Relaxed point defects in PCuN2 (I-42d)

Each is one defect in a periodic cell, named by the atoms that it adds and removes. Nearby atoms may have rearranged, and its site needn't be the most stable one. Unless it was free, the lattice is the bulk crystal's, which may come from another functional.

O in place of one N atom (Cu24N47OP24, charge +1), loosely relaxed in r2SCAN:
96
Lattice="4.4607 -4.4607 7.6917 -4.4607 4.4607 7.6917 -4.4607 -8.9215 0" pbc="T T T"
O -3.869 -7.805 0.964
N -0.734 -1.1 0.991
Cu -2.225 -4.45 1.903
P 0.008 -2.232 1.937
P -4.523 -6.647 1.954
N -3.34 -5.985 2.838
N -5.592 -7.427 2.889
N -1.112 -2.963 2.885
N 1.127 -1.483 2.885
P -2.229 -6.7 3.833
Cu -4.458 -4.476 3.843
Cu -0.001 -4.46 3.839
P -2.233 -2.229 3.84
Cu -0.001 -0.002 3.865
N -1.492 -10.045 4.811
N -2.959 -7.809 4.798
N -5.966 -5.575 4.82
N -1.504 -5.575 4.783
N -2.967 -3.351 4.796
N 1.492 -3.347 4.804
N -1.503 -1.11 4.801
N -2.975 1.12 4.82
P -2.228 -8.925 5.767
Cu -4.456 -6.697 5.765
Cu -0.008 -6.69 5.752
P -6.692 -4.455 5.781
P -2.23 -4.465 5.759
P 2.211 -4.466 5.761
Cu -4.44 -2.234 5.761
Cu -0.004 -2.228 5.772
P -2.23 0 5.773
N -3.347 -9.655 6.721
N -1.109 -8.189 6.721
N -3.345 -5.199 6.717
N 1.109 -5.202 6.729
N -1.117 -3.732 6.721
N 3.328 -3.722 6.735
N -3.346 -0.731 6.731
N -1.112 0.735 6.728
N -7.801 -5.17 6.778
N -5.583 -3.735 6.759
Cu -6.511 -2.13 7.511
P 0.004 -8.916 7.68
Cu -2.227 -6.695 7.683
Cu 2.22 -6.694 7.675
P -4.444 -4.472 7.695
P -0.008 -4.463 7.688
P 4.4 -4.503 7.662
Cu -2.227 -2.23 7.684
Cu 2.195 -2.217 7.686
P -4.45 0.013 7.691
P 0 -0.004 7.687
Cu -2.217 2.215 7.713
N -0.736 -10.048 8.627
N -5.17 -5.601 8.641
N -0.737 -5.581 8.649
N -3.718 -3.347 8.649
N 0.73 -3.345 8.648
N -3.723 1.134 8.649
N -3.714 -7.82 8.65
N 0.73 -7.812 8.652
N -5.176 -1.095 8.665
N -0.735 -1.116 8.651
Cu -2.234 -8.923 9.635
P -4.445 -6.712 9.616
P -0.004 -6.694 9.613
Cu -2.224 -4.467 9.615
Cu 2.197 -4.465 9.622
P -4.446 -2.227 9.607
P -0.004 -2.231 9.613
Cu -2.228 -0.002 9.624
Cu -6.507 -4.572 9.796
N -5.586 -2.964 10.542
N -5.57 -7.439 10.577
N -1.114 -7.434 10.577
N -3.34 -5.967 10.578
N 1.112 -5.961 10.572
N -1.115 -2.964 10.576
N -3.346 -1.499 10.582
N 1.112 -1.493 10.577
P -2.226 -6.694 11.538
Cu -4.448 -4.465 11.538
Cu 0.001 -4.462 11.528
P -2.229 -2.234 11.537
P -2.222 2.219 11.54
P 2.208 -2.226 11.552
Cu 0.002 -0.004 11.56
N -2.961 -7.805 12.511
N -1.489 -5.576 12.495
N -2.966 -3.348 12.497
N -1.498 -1.117 12.505
Cu -4.461 -6.693 13.461
P -2.222 -4.457 13.452
Cu 0.004 -2.218 13.476
N -3.335 -5.207 14.424
N -1.114 -3.72 14.424

O in place of one N atom (Cu24N47OP24, charge -1), loosely relaxed in r2SCAN:
96
Lattice="4.4607 -4.4607 7.6917 -4.4607 4.4607 7.6917 -4.4607 -8.9215 0" pbc="T T T"
N -0.728 -1.118 0.976
O -3.695 -7.6 1.178
Cu -2.216 -4.466 1.934
P -0.017 -2.23 1.903
P -4.448 -6.606 2.019
N -5.569 -7.378 2.941
N -1.108 -2.961 2.895
N 1.114 -1.488 2.85
N -3.364 -5.847 3.003
Cu -4.457 -8.92 3.829
Cu -0.007 -4.471 3.802
P -2.219 -2.223 3.845
P -6.696 -6.657 3.883
P -2.237 -6.666 3.867
Cu -4.496 -4.4 3.899
N -1.51 -10.038 4.797
N -2.967 -7.797 4.819
N -1.46 -5.577 4.823
N -2.925 -3.338 4.814
N 1.45 -3.316 4.769
N -1.493 -1.095 4.802
N -2.977 1.126 4.821
N -5.973 -5.553 4.853
P 2.162 -4.479 5.674
Cu -4.412 -2.177 5.722
P -2.24 -8.929 5.767
Cu -4.47 -6.681 5.79
Cu -0.006 -6.741 5.764
P -2.197 -4.455 5.769
Cu 0.001 -2.211 5.786
P -2.231 0.006 5.774
P -6.632 -4.395 5.852
N 3.361 -3.887 6.608
N -3.339 -9.67 6.738
N -1.129 -8.199 6.737
N -3.295 -5.203 6.732
N 1.074 -5.213 6.679
N -5.415 -3.653 6.674
N -1.103 -3.711 6.743
N -3.352 -0.728 6.725
N -1.115 0.727 6.742
N -7.515 -4.879 7.084
Cu -2.075 -11.303 7.676
P -0.022 -8.934 7.702
Cu -6.689 -6.687 7.673
Cu -2.219 -6.698 7.693
Cu 2.171 -6.707 7.695
P -4.41 -4.452 7.678
P 0.014 -4.464 7.684
Cu -6.696 -2.234 7.669
Cu -2.23 -2.218 7.694
P -4.491 -0.02 7.683
P 0.01 -0.013 7.694
N -5.145 -5.569 8.633
N 0.757 -3.35 8.646
N -5.219 -1.137 8.636
N -3.751 1.097 8.636
N -0.754 -10.007 8.701
N -3.723 -7.815 8.653
N 0.731 -7.818 8.656
N -0.716 -5.579 8.652
N -3.706 -3.351 8.665
N -0.723 -1.122 8.66
Cu 2.33 -4.403 9.535
Cu -2.247 -8.911 9.637
P -4.458 -6.69 9.603
P 0.011 -6.693 9.619
Cu -6.69 -4.516 9.568
Cu -2.223 -4.494 9.609
P -4.501 -2.254 9.592
P 0.01 -2.243 9.615
Cu -2.248 0.004 9.576
N -1.13 -2.985 10.543
N -3.394 -1.521 10.532
N -5.582 -7.422 10.56
N -1.116 -7.42 10.576
N -3.352 -5.971 10.581
N 1.122 -5.956 10.578
N -5.631 -2.959 10.552
N 1.104 -1.497 10.591
P -2.242 -6.707 11.539
Cu -4.51 -4.466 11.518
Cu -0.002 -4.467 11.535
P -2.285 -2.264 11.475
P -2.243 2.244 11.509
Cu -4.451 -8.928 11.599
N -1.612 -1.097 12.344
N -2.95 -7.806 12.527
N -1.517 -5.582 12.483
N -2.994 -3.381 12.467
Cu -0.119 -2.379 13.35
P -2.277 -4.501 13.45
Cu -4.519 -6.762 13.563
N -3.399 -5.231 14.41
N -1.179 -3.806 14.427
P -0.178 -0.78 14.791

O in place of one N atom (Cu24N47OP24, atomic moments summing to 0.8 μB), loosely relaxed in r2SCAN:
96
Lattice="4.4607 -4.4607 7.6917 -4.4607 4.4607 7.6917 -4.4607 -8.9215 0" pbc="T T T"
N -0.723 -1.094 1.023
O -3.682 -7.639 1.149
Cu -2.221 -4.46 1.942
P -0.003 -2.235 1.93
P -4.428 -6.63 1.996
N -5.557 -7.395 2.925
N -1.109 -2.958 2.902
N 1.123 -1.489 2.868
N -3.355 -5.868 2.986
Cu -4.447 -8.919 3.846
Cu -0.011 -4.473 3.81
P -6.677 -6.664 3.867
P -2.231 -6.667 3.87
Cu -4.477 -4.4 3.89
P -2.224 -2.217 3.852
N -1.493 -10.044 4.811
N -2.956 -7.801 4.823
N -5.943 -5.552 4.823
N -1.469 -5.568 4.826
N -2.94 -3.328 4.82
N 1.457 -3.324 4.767
N -1.498 -1.089 4.805
N -2.974 1.15 4.84
P 2.16 -4.474 5.674
Cu -4.435 -2.205 5.744
P -2.227 -8.928 5.774
Cu -4.46 -6.689 5.792
Cu -0.006 -6.731 5.756
P -6.642 -4.422 5.801
P -2.21 -4.449 5.773
Cu 0 -2.209 5.787
P -2.228 0.01 5.782
N 3.353 -3.863 6.626
N -3.329 -9.672 6.74
N -1.114 -8.195 6.739
N -3.318 -5.191 6.732
N 1.082 -5.208 6.684
N -5.494 -3.676 6.711
N -1.104 -3.711 6.741
N -3.353 -0.725 6.729
N -1.105 0.727 6.743
N -7.578 -5.055 6.941
Cu 2.191 -6.688 7.647
Cu -2.108 -11.253 7.692
P -4.443 -8.934 7.695
P -0.006 -8.929 7.703
Cu -6.663 -6.712 7.693
Cu -2.223 -6.692 7.692
P -4.431 -4.454 7.689
P 0.008 -4.459 7.686
Cu -6.689 -2.231 7.653
Cu -2.229 -2.218 7.696
P -4.481 -0.016 7.693
N 0.748 -7.804 8.649
N -5.162 -5.572 8.644
N -0.717 -5.575 8.649
N 0.763 -3.349 8.642
N -5.217 -1.123 8.645
N -3.75 1.113 8.638
N -0.731 -10.019 8.689
N -3.716 -7.813 8.654
N -3.717 -3.344 8.659
N -0.718 -1.122 8.659
Cu -2.233 -8.922 9.627
P -4.453 -6.693 9.606
P 0.012 -6.687 9.616
Cu -6.655 -4.51 9.64
Cu -2.227 -4.483 9.6
Cu 2.3 -4.406 9.591
P -4.493 -2.243 9.597
P 0.016 -2.242 9.61
Cu -2.238 0.004 9.583
N -1.116 -2.987 10.55
N -3.375 -1.512 10.538
N -5.575 -7.427 10.565
N -1.111 -7.418 10.569
N -3.346 -5.967 10.578
N 1.126 -5.946 10.574
N -5.611 -2.953 10.564
N 1.114 -1.502 10.588
P -6.688 -6.679 11.519
P -2.235 -6.703 11.533
Cu -4.493 -4.464 11.52
P -2.27 -2.265 11.474
Cu -4.445 -8.925 11.56
Cu 0.013 -4.464 11.551
N -1.567 -1.112 12.378
N -2.955 -7.81 12.512
N -1.505 -5.582 12.484
N -2.979 -3.37 12.473
P -2.264 -4.496 13.446
Cu -0.154 -2.335 13.353
Cu -4.504 -6.75 13.545
N -3.376 -5.222 14.414
N -1.158 -3.778 14.423
P -0.243 -0.717 14.871

O in place of one N atom (Cu24N47OP24, charge +1), relaxed in HSE06:
96
Lattice="4.4607 -4.4607 7.6917 -4.4607 4.4607 7.6917 -4.4607 -8.9215 0" pbc="T T T"
O -3.888 -7.804 0.959
N -0.722 -1.097 0.989
Cu -2.223 -4.45 1.912
P 0.007 -2.231 1.932
P -4.525 -6.651 1.952
N -3.34 -6.007 2.837
N -5.594 -7.417 2.888
N -1.11 -2.945 2.885
N 1.124 -1.499 2.884
P -2.229 -6.706 3.835
Cu -4.459 -4.476 3.844
Cu -0.001 -4.46 3.839
P -2.233 -2.23 3.842
Cu -0.005 -0.007 3.86
N -1.503 -10.044 4.809
N -2.948 -7.813 4.797
N -5.979 -5.578 4.822
N -1.518 -5.58 4.783
N -2.954 -3.353 4.795
N 1.506 -3.344 4.804
N -1.518 -1.112 4.802
N -2.959 1.121 4.82
P -2.23 -8.928 5.765
Cu -4.454 -6.7 5.765
Cu -0.007 -6.691 5.761
P -6.688 -4.452 5.778
P -2.23 -4.468 5.757
P 2.212 -4.465 5.76
Cu -4.436 -2.229 5.758
Cu -0.009 -2.231 5.769
P -2.229 0.001 5.772
N -3.347 -9.645 6.722
N -1.111 -8.207 6.723
N -3.345 -5.187 6.717
N 1.111 -5.186 6.73
N -1.118 -3.75 6.72
N 3.326 -3.733 6.733
N -3.343 -0.716 6.733
N -1.112 0.72 6.729
N -7.797 -5.147 6.779
N -5.58 -3.744 6.757
Cu -6.518 -2.132 7.525
P 0.004 -8.918 7.681
Cu -6.675 -6.7 7.704
Cu -2.228 -6.697 7.686
Cu 2.217 -6.696 7.68
P -4.441 -4.47 7.694
P -0.01 -4.466 7.689
P 4.398 -4.501 7.661
Cu -2.224 -2.231 7.684
Cu 2.19 -2.222 7.688
P -4.449 0.016 7.691
P 0.001 -0.005 7.688
N -0.723 -10.05 8.627
N -5.155 -5.596 8.642
N -3.73 -3.346 8.65
N -3.734 1.136 8.647
N -3.729 -7.82 8.651
N 0.715 -7.817 8.657
N -0.725 -5.583 8.651
N 0.711 -3.35 8.651
N -5.159 -1.093 8.667
N -0.721 -1.116 8.651
Cu -2.236 -8.925 9.63
P -4.445 -6.71 9.615
P -0.007 -6.697 9.614
Cu -2.224 -4.466 9.618
Cu 2.19 -4.468 9.621
P -4.443 -2.226 9.608
P -0.006 -2.231 9.613
Cu -2.227 0 9.618
Cu -6.52 -4.564 9.779
N -5.582 -2.952 10.544
N -5.569 -7.421 10.575
N -1.115 -7.424 10.578
N -3.341 -5.98 10.579
N 1.109 -5.979 10.574
N -1.115 -2.951 10.579
N -3.343 -1.511 10.582
N 1.111 -1.511 10.577
Cu -4.458 -8.923 11.549
P -2.226 -6.694 11.539
Cu -4.439 -4.464 11.546
Cu 0.002 -4.462 11.532
P -2.226 -2.23 11.539
P -2.221 2.222 11.539
P 2.21 -2.226 11.551
N -2.947 -7.804 12.51
N -1.503 -5.576 12.498
N -2.948 -3.344 12.501
N -1.507 -1.114 12.504
Cu -4.457 -6.69 13.455
P -2.22 -4.456 13.455
Cu 0.005 -2.216 13.469
N -3.334 -5.19 14.425
N -1.112 -3.73 14.424

O in place of one N atom (Cu24N47OP24, atomic moments summing to 0.8 μB), loosely relaxed in HSE06:
96
Lattice="4.4607 -4.4607 7.6917 -4.4607 4.4607 7.6917 -4.4607 -8.9215 0" pbc="T T T"
N -0.716 -1.102 1.013
O -3.686 -7.647 1.146
Cu -2.225 -4.459 1.939
P -0.002 -2.24 1.931
P -4.422 -6.635 1.992
N -5.555 -7.384 2.919
N -1.11 -2.947 2.901
N 1.116 -1.503 2.871
N -3.353 -5.885 2.985
Cu -4.448 -8.914 3.845
Cu -0.017 -4.477 3.817
P -6.676 -6.667 3.859
P -2.229 -6.668 3.873
Cu -4.469 -4.401 3.881
P -2.225 -2.219 3.853
N -1.513 -10.046 4.811
N -2.941 -7.799 4.824
N -5.954 -5.556 4.816
N -1.482 -5.572 4.833
N -2.926 -3.33 4.824
N 1.47 -3.329 4.769
N -1.513 -1.088 4.802
N -2.959 1.15 4.837
P 2.165 -4.473 5.683
P -2.23 -8.928 5.774
Cu -4.454 -6.687 5.786
Cu -0.007 -6.73 5.766
P -6.637 -4.425 5.782
P -2.21 -4.45 5.777
Cu -4.436 -2.207 5.754
Cu -0.003 -2.206 5.782
P -2.229 0.01 5.78
N 3.35 -3.854 6.631
N -3.334 -9.655 6.738
N -1.116 -8.212 6.74
N -3.317 -5.179 6.737
N 1.085 -5.191 6.689
N -5.502 -3.702 6.711
N -1.105 -3.722 6.743
N -3.349 -0.713 6.731
N -1.108 0.716 6.741
N -7.611 -5.072 6.886
Cu -2.12 -11.237 7.695
P -4.446 -8.931 7.694
P -0.004 -8.93 7.702
Cu -6.665 -6.712 7.693
Cu -2.221 -6.694 7.694
Cu 2.186 -6.696 7.656
P -4.433 -4.456 7.691
P 0.008 -4.458 7.688
Cu -6.685 -2.234 7.656
Cu -2.229 -2.219 7.701
P -4.476 -0.015 7.693
N 0.73 -7.804 8.648
N -5.156 -5.572 8.645
N 0.747 -3.348 8.645
N -5.198 -1.119 8.649
N -3.756 1.111 8.642
N -0.712 -10.023 8.687
N -3.733 -7.812 8.656
N -0.705 -5.573 8.652
N -3.733 -3.345 8.662
N -0.706 -1.119 8.66
Cu -2.23 -8.923 9.615
P -4.457 -6.692 9.608
P 0.012 -6.688 9.615
Cu -6.67 -4.506 9.624
Cu -2.23 -4.482 9.606
Cu 2.293 -4.409 9.59
P -4.49 -2.242 9.603
P 0.015 -2.24 9.611
Cu -2.234 0 9.593
N -3.372 -1.524 10.547
N -5.577 -7.411 10.567
N -1.111 -7.406 10.568
N -3.349 -5.977 10.578
N 1.125 -5.966 10.575
N -1.116 -2.972 10.553
N -5.609 -2.939 10.567
N 1.114 -1.514 10.588
Cu -4.445 -8.916 11.545
P -6.692 -6.681 11.521
P -2.233 -6.698 11.529
Cu -4.493 -4.467 11.526
Cu 0.016 -4.468 11.535
P -2.265 -2.264 11.482
N -1.567 -1.116 12.398
N -2.938 -7.807 12.505
N -1.514 -5.58 12.485
N -2.964 -3.369 12.478
P -2.259 -4.491 13.448
Cu -0.144 -2.334 13.362
Cu -4.485 -6.741 13.532
N -3.367 -5.205 14.418
N -1.148 -3.784 14.422
P -0.257 -0.691 14.881

O in place of one N atom (Cu24N47OP24, charge -1), relaxed in HSE06:
96
Lattice="4.4607 -4.4607 7.6917 -4.4607 4.4607 7.6917 -4.4607 -8.9215 0" pbc="T T T"
N -0.711 -1.108 0.976
O -3.7 -7.607 1.188
Cu -2.22 -4.461 1.935
P -0.017 -2.226 1.901
P -4.441 -6.605 2.021
N -5.565 -7.358 2.945
N -1.109 -2.947 2.891
N 1.11 -1.503 2.856
N -3.363 -5.857 3.009
Cu -4.455 -8.914 3.829
Cu -0.011 -4.473 3.8
P -2.218 -2.222 3.844
P -6.697 -6.657 3.884
P -2.234 -6.665 3.869
Cu -4.493 -4.395 3.904
N -1.525 -10.039 4.799
N -2.949 -7.792 4.823
N -1.47 -5.577 4.828
N -2.907 -3.337 4.817
N 1.462 -3.319 4.769
N -1.508 -1.095 4.802
N -2.964 1.123 4.818
N -5.989 -5.553 4.854
P 2.17 -4.476 5.676
Cu -4.416 -2.182 5.728
P -2.24 -8.929 5.767
Cu -4.467 -6.678 5.786
Cu -0.003 -6.736 5.771
P -2.194 -4.454 5.772
P -6.632 -4.393 5.842
Cu 0.002 -2.208 5.78
P -2.232 0.005 5.774
N 3.363 -3.892 6.615
N -3.339 -9.654 6.738
N -1.129 -8.214 6.738
N -3.29 -5.19 6.738
N 1.08 -5.194 6.68
N -5.419 -3.672 6.674
N -1.1 -3.722 6.746
N -3.351 -0.717 6.727
N -1.118 0.716 6.742
N -7.528 -4.861 7.061
Cu -2.079 -11.295 7.681
P -0.021 -8.936 7.702
Cu -6.695 -6.68 7.67
Cu -2.217 -6.7 7.696
Cu 2.177 -6.704 7.699
P -4.41 -4.453 7.679
P 0.019 -4.462 7.685
Cu -6.704 -2.244 7.675
Cu -2.23 -2.218 7.697
P -4.49 -0.019 7.683
P 0.008 -0.01 7.692
N -5.136 -5.568 8.632
N -5.206 -1.134 8.638
N -3.763 1.099 8.637
N -0.739 -10.007 8.704
N -3.74 -7.815 8.654
N 0.716 -7.814 8.65
N -0.701 -5.575 8.652
N -3.722 -3.35 8.666
N 0.746 -3.351 8.651
N -0.709 -1.12 8.66
Cu 2.336 -4.4 9.541
Cu -2.251 -8.918 9.631
P -4.463 -6.691 9.604
P 0.011 -6.692 9.616
Cu -6.701 -4.516 9.558
Cu -2.226 -4.495 9.61
P -4.502 -2.253 9.594
P 0.009 -2.243 9.614
Cu -2.247 0 9.584
N -1.131 -2.974 10.542
N -3.392 -1.538 10.535
N -5.583 -7.408 10.562
N -1.116 -7.407 10.571
N -3.354 -5.985 10.577
N 1.122 -5.973 10.576
N -5.629 -2.946 10.555
N 1.099 -1.515 10.595
P -2.242 -6.706 11.534
Cu -4.508 -4.468 11.52
Cu -0.002 -4.475 11.526
P -2.282 -2.266 11.479
P -2.245 2.242 11.511
Cu -4.454 -8.926 11.589
N -1.62 -1.101 12.353
N -2.936 -7.807 12.517
N -1.53 -5.584 12.481
N -2.98 -3.379 12.472
Cu -0.127 -2.408 13.333
P -2.278 -4.503 13.449
Cu -4.508 -6.766 13.551
N -3.398 -5.219 14.411
N -1.182 -3.824 14.43
P -0.185 -0.784 14.785
